Relaxed surfaces of Pd2Ge (P-62m)

Miller indices refer to the conventional cell with roughly a = 6.7 Å, c = 3.4 Å. A slab's termination, or an adsorbate's site, needn't be the most stable one. Unless it was free, the lattice is the bulk crystal's, which may come from another functional.

A (11-21) slab (9 Ge and 18 Pd atoms), relaxed in RPBE with the first 9 atoms held:
27
Lattice="7.6865 0 0 -1.4361 7.5511 0 0 0 20.4042" pbc="T T F"
Ge 2.407 2.908 9.59
Pd 0.786 0.949 9.684
Pd 5.202 6.284 10.123
Pd 4.847 3.355 10.155
Pd 2.391 5.389 10.155
Pd 3.597 0.712 10.548
Pd 0.028 3.667 10.548
Ge 6.25 1.36 10.815
Ge 0.169 6.394 10.815
Ge 0.654 0.79 7.132
Pd 5.344 6.456 7.3
Pd 3.057 1.326 7.697
Pd 0.731 3.251 7.697
Pd 3.549 4.288 7.785
Ge 6.156 4.242 8.165
Ge 3.017 6.841 8.165
Pd 5.997 1.506 8.251
Pd 0.359 6.173 8.251
Pd 2.296 2.774 12.176
Ge 3.904 4.716 12.309
Pd 6.324 5.196 12.509
Pd 3.923 7.183 12.509
Pd 0.473 0.572 12.607
Pd 5.163 2.494 12.871
Pd 1.485 5.538 12.871
Ge 3.076 0.538 13.073
Ge -0.047 3.123 13.073

A (11-21) slab (9 Ge and 18 Pd atoms), relaxed in RPBE with the first 14 atoms held:
27
Lattice="7.6865 0 0 -1.4361 7.5511 0 0 0 20.4042" pbc="T T F"
Ge 0.654 0.79 5.882
Pd 5.344 6.456 6.05
Pd 3.057 1.326 6.447
Pd 0.731 3.251 6.447
Pd 3.549 4.288 6.535
Ge 6.156 4.242 6.915
Ge 3.017 6.841 6.915
Pd 5.997 1.506 7.001
Pd 0.359 6.173 7.001
Ge 2.407 2.908 8.34
Pd 0.786 0.949 8.434
Pd 4.847 3.355 8.905
Pd 2.391 5.389 8.905
Pd 5.202 6.284 8.873
Pd 3.636 0.7 9.16
Pd 0.009 3.703 9.16
Ge 6.21 1.233 9.582
Ge 0.051 6.332 9.582
Pd 2.183 2.637 10.881
Ge 3.78 4.567 11.122
Pd 6.197 5.05 11.228
Pd 3.804 7.031 11.228
Pd 0.369 0.446 11.355
Pd 5.052 2.346 11.589
Pd 1.36 5.402 11.589
Ge 2.988 0.41 11.731
Ge -0.156 3.012 11.731

A (11-21) slab (9 Ge and 18 Pd atoms), relaxed in RPBE with the first 13 atoms held:
27
Lattice="7.6865 0 0 -1.4361 7.5511 0 0 0 20.4042" pbc="T T F"
Ge 3.076 0.538 6.081
Ge -0.047 3.123 6.081
Pd 5.163 2.494 6.283
Pd 1.485 5.538 6.283
Pd 0.473 0.572 6.547
Pd 6.324 5.196 6.645
Pd 3.923 7.183 6.645
Ge 3.904 4.716 6.845
Pd 2.296 2.774 6.979
Ge 6.25 1.36 8.34
Ge 0.169 6.394 8.34
Pd 3.597 0.712 8.606
Pd 0.028 3.667 8.606
Pd 4.846 3.427 8.941
Pd 2.461 5.401 8.941
Pd 5.227 6.315 9.083
Pd 0.811 0.98 9.416
Ge 2.415 2.918 9.574
Pd 6.014 1.538 10.875
Pd 0.387 6.195 10.875
Ge 6.163 4.266 10.972
Ge 3.039 6.851 10.972
Pd 3.567 4.31 11.35
Pd 3.08 1.339 11.456
Pd 0.74 3.276 11.456
Pd 5.362 6.477 11.883
Ge 0.672 0.812 11.984

A (11-21) slab with C added as an adsorbate (1 C, 9 Ge and 18 Pd atoms), relaxed in RPBE with the first 13 atoms held:
28
Lattice="7.6865 0 0 -1.4361 7.5511 0 0 0 20.4042" pbc="T T F"
Ge 3.076 0.538 6.081
Ge -0.047 3.123 6.081
Pd 5.163 2.494 6.283
Pd 1.485 5.538 6.283
Pd 0.473 0.572 6.547
Pd 6.324 5.196 6.645
Pd 3.923 7.183 6.645
Ge 3.904 4.716 6.845
Pd 2.296 2.774 6.979
Ge 6.25 1.36 8.34
Ge 0.169 6.394 8.34
Pd 3.597 0.712 8.606
Pd 0.028 3.667 8.606
Pd 4.847 3.454 8.924
Pd 2.437 5.416 9.07
Pd 5.246 6.326 9.087
Pd 0.795 0.993 9.447
Ge 2.462 2.86 9.523
Ge 6.251 4.399 10.902
Pd 6.116 1.797 10.997
Pd 0.398 6.292 10.969
Ge 3.186 7.081 11.03
C 2.142 5.3 11.409
Pd 3.069 1.409 11.505
Pd 0.911 3.568 11.484
Pd 3.765 4.145 11.465
Pd 5.423 6.587 11.898
Ge 0.65 1.01 12.02

A (11-21) slab with C added as an adsorbate (1 C, 9 Ge and 18 Pd atoms), relaxed in RPBE with the first 13 atoms held:
28
Lattice="7.6865 0 0 -1.4361 7.5511 0 0 0 20.4042" pbc="T T F"
Ge 3.076 0.538 6.081
Ge -0.047 3.123 6.081
Pd 5.163 2.494 6.283
Pd 1.485 5.538 6.283
Pd 0.473 0.572 6.547
Pd 6.324 5.196 6.645
Pd 3.923 7.183 6.645
Ge 3.904 4.716 6.845
Pd 2.296 2.774 6.979
Ge 6.25 1.36 8.34
Ge 0.169 6.394 8.34
Pd 3.597 0.712 8.606
Pd 0.028 3.667 8.606
Pd 2.478 5.388 8.918
Pd 5.186 6.417 9.038
Pd 4.865 3.406 9.129
Pd 0.876 0.977 9.434
Ge 2.397 2.96 9.574
Pd 6.138 1.296 10.926
Ge 3.132 6.912 10.935
Pd 0.567 6.226 11.076
Pd 3.157 1.455 11.472
Pd 0.548 3.293 11.473
Pd 3.153 4.488 11.512
C -0.696 4.78 11.716
Ge 5.319 3.456 11.778
Pd 5.58 6.193 11.781
Ge 0.753 0.775 12.003

A (11-21) slab with CH3 added as an adsorbate (1 C, 9 Ge, 3 H and 18 Pd atoms), relaxed in RPBE with the first 13 atoms held:
31
Lattice="7.6865 0 0 -1.4361 7.5511 0 0 0 20.4042" pbc="T T F"
Ge 3.076 0.538 6.081
Ge -0.047 3.123 6.081
Pd 5.163 2.494 6.283
Pd 1.485 5.538 6.283
Pd 0.473 0.572 6.547
Pd 6.324 5.196 6.645
Pd 3.923 7.183 6.645
Ge 3.904 4.716 6.845
Pd 2.296 2.774 6.979
Ge 6.25 1.36 8.34
Ge 0.169 6.394 8.34
Pd 3.597 0.712 8.606
Pd 0.028 3.667 8.606
Pd 4.808 3.422 8.945
Pd 2.464 5.362 8.946
Pd 5.222 6.312 9.126
Pd 0.822 0.992 9.402
Ge 2.415 2.918 9.612
Pd 5.989 1.464 10.857
Pd 0.318 6.154 10.857
Ge 6.125 4.238 10.954
Ge 3.023 6.809 10.952
Pd 3.038 1.277 11.462
Pd 0.688 3.222 11.463
Pd 3.546 4.284 11.501
Ge 0.618 0.745 11.958
Pd 5.311 6.414 11.976
C 3.519 4.249 13.624
H 3.774 3.225 13.925
H 2.503 4.513 13.94
H 4.24 4.949 14.069

A (11-21) slab with CH3 added as an adsorbate (1 C, 9 Ge, 3 H and 18 Pd atoms), relaxed in RPBE with the first 13 atoms held:
31
Lattice="7.6865 0 0 -1.4361 7.5511 0 0 0 20.4042" pbc="T T F"
Ge 3.076 0.538 6.081
Ge -0.047 3.123 6.081
Pd 5.163 2.494 6.283
Pd 1.485 5.538 6.283
Pd 0.473 0.572 6.547
Pd 6.324 5.196 6.645
Pd 3.923 7.183 6.645
Ge 3.904 4.716 6.845
Pd 2.296 2.774 6.979
Ge 6.25 1.36 8.34
Ge 0.169 6.394 8.34
Pd 3.597 0.712 8.606
Pd 0.028 3.667 8.606
Pd 4.838 3.418 8.954
Pd 2.452 5.39 8.953
Pd 5.226 6.316 9.02
Pd 0.793 0.958 9.483
Ge 2.401 2.899 9.555
Pd 6 1.531 10.903
Pd 0.391 6.185 10.911
Ge 6.154 4.208 10.992
Ge 2.988 6.832 10.992
Pd 3.052 1.335 11.426
Pd 0.741 3.247 11.423
Pd 3.547 4.284 11.35
Pd 5.34 6.446 11.768
Ge 0.662 0.79 12.2
C 0.663 0.854 14.232
H 1.673 1.107 14.578
H -0.048 1.623 14.557
H -1.07 7.428 14.636
